Relaxed structures: Fm-3m YP(100) on F-43m InP(110)

3 cells of YP(100) on 2 of InP(110), with [011] along [1-10]; the film is strained by +3.8% and −2.1% in the plane and +0.0% along its normal. The learned potential PET-MAD placed the film on the substrate, for up to three pairs of terminations. DFT then relaxed up to 6 Å on each side of the interface, with the rest of the substrate held and the rest of the film rigid, and the same atoms of each slab alone.

The interface (22 In, 37 P and 15 Y atoms), relaxed in r2SCAN+rVV10:
74
Lattice="4.162 0 0 0 11.772 0 0 0 50.4" pbc="T T F"
P 2.079 4.235 7.698
P 2.079 10.121 7.698
In 4.16 5.468 8.359
In 4.16 11.354 8.359
In 2.084 2.93 9.918
In 2.084 8.816 9.918
P 0.002 1.466 10.018
P 0.002 7.352 10.018
P 2.082 4.383 12.052
In 0.002 5.865 12.112
P 2.082 10.269 12.052
In 0.002 11.752 12.112
P 0 1.472 14.158
In 2.081 2.943 14.158
P 0 7.358 14.158
In 2.081 8.829 14.158
In 0 0 16.239
P 2.081 4.415 16.239
In 0 5.886 16.239
P 2.081 10.3 16.239
P 0 1.472 18.32
In 2.081 2.943 18.32
P 0 7.358 18.32
In 2.081 8.829 18.32
In 0 0 20.401
P 2.081 4.415 20.401
In 0 5.886 20.401
P 2.081 10.3 20.401
P 0 1.472 22.482
In 2.081 2.943 22.482
P 0 7.358 22.482
In 2.081 8.829 22.482
In 4.16 5.815 24.533
P 2.078 10.392 24.493
In 4.159 0.082 24.626
P 2.079 4.348 24.59
In 2.077 8.794 26.43
P 4.158 7.378 26.521
P 4.158 1.471 26.825
In 2.077 2.967 26.755
P 2.075 10.014 28.6
P 2.075 4.546 28.733
In 4.156 6.017 28.652
In 4.156 11.415 28.663
P 4.155 7.184 31.156
Y 2.074 9.184 31.276
Y 2.074 5.154 31.403
P 4.155 11.242 31.38
Y 2.074 1.408 31.521
P 4.155 3.239 31.503
P 2.074 9.161 34.14
Y 4.155 3.302 34.245
P 2.074 5.27 34.229
Y 4.155 7.199 34.168
Y 4.155 11.132 34.208
P 2.074 1.311 34.252
Y 2.073 1.325 37.037
P 4.154 3.287 37.037
Y 2.073 5.248 37.037
P 4.154 7.211 37.037
Y 2.073 9.172 37.037
P 4.154 11.134 37.037
P 2.07 1.327 39.849
P 2.07 5.251 39.849
P 2.07 9.175 39.849
Y 4.154 3.29 39.879
Y 4.154 7.214 39.879
Y 4.154 11.138 39.879
Y 2.073 1.33 42.596
Y 2.073 5.254 42.596
Y 2.073 9.178 42.596
P 4.154 3.29 42.716
P 4.154 7.214 42.716
P 4.154 11.138 42.716

The strained slab of Fm-3m YP(100) alone (15 P and 15 Y atoms), relaxed in r2SCAN+rVV10:
30
Lattice="4.162 0 0 0 11.772 0 0 0 25.6" pbc="T T F"
P 4.156 3.274 7.111
P 4.156 7.198 7.111
P 4.156 11.122 7.111
Y 2.075 1.312 7.236
Y 2.075 5.236 7.236
Y 2.075 9.16 7.236
P 2.076 1.311 9.981
Y 4.157 3.273 9.963
P 2.076 5.235 9.981
Y 4.157 7.197 9.963
P 2.076 9.159 9.981
Y 4.157 11.121 9.963
Y 2.076 1.31 12.8
P 4.157 3.272 12.8
Y 2.076 5.234 12.8
P 4.157 7.196 12.8
Y 2.076 9.158 12.8
P 4.157 11.12 12.8
P 2.073 1.312 15.613
Y 4.157 3.275 15.643
P 2.073 5.236 15.613
Y 4.157 7.199 15.643
P 2.073 9.16 15.613
Y 4.157 11.123 15.643
Y 2.076 1.315 18.36
Y 2.076 5.239 18.36
Y 2.076 9.163 18.36
P 4.157 3.276 18.48
P 4.157 7.2 18.48
P 4.157 11.124 18.48
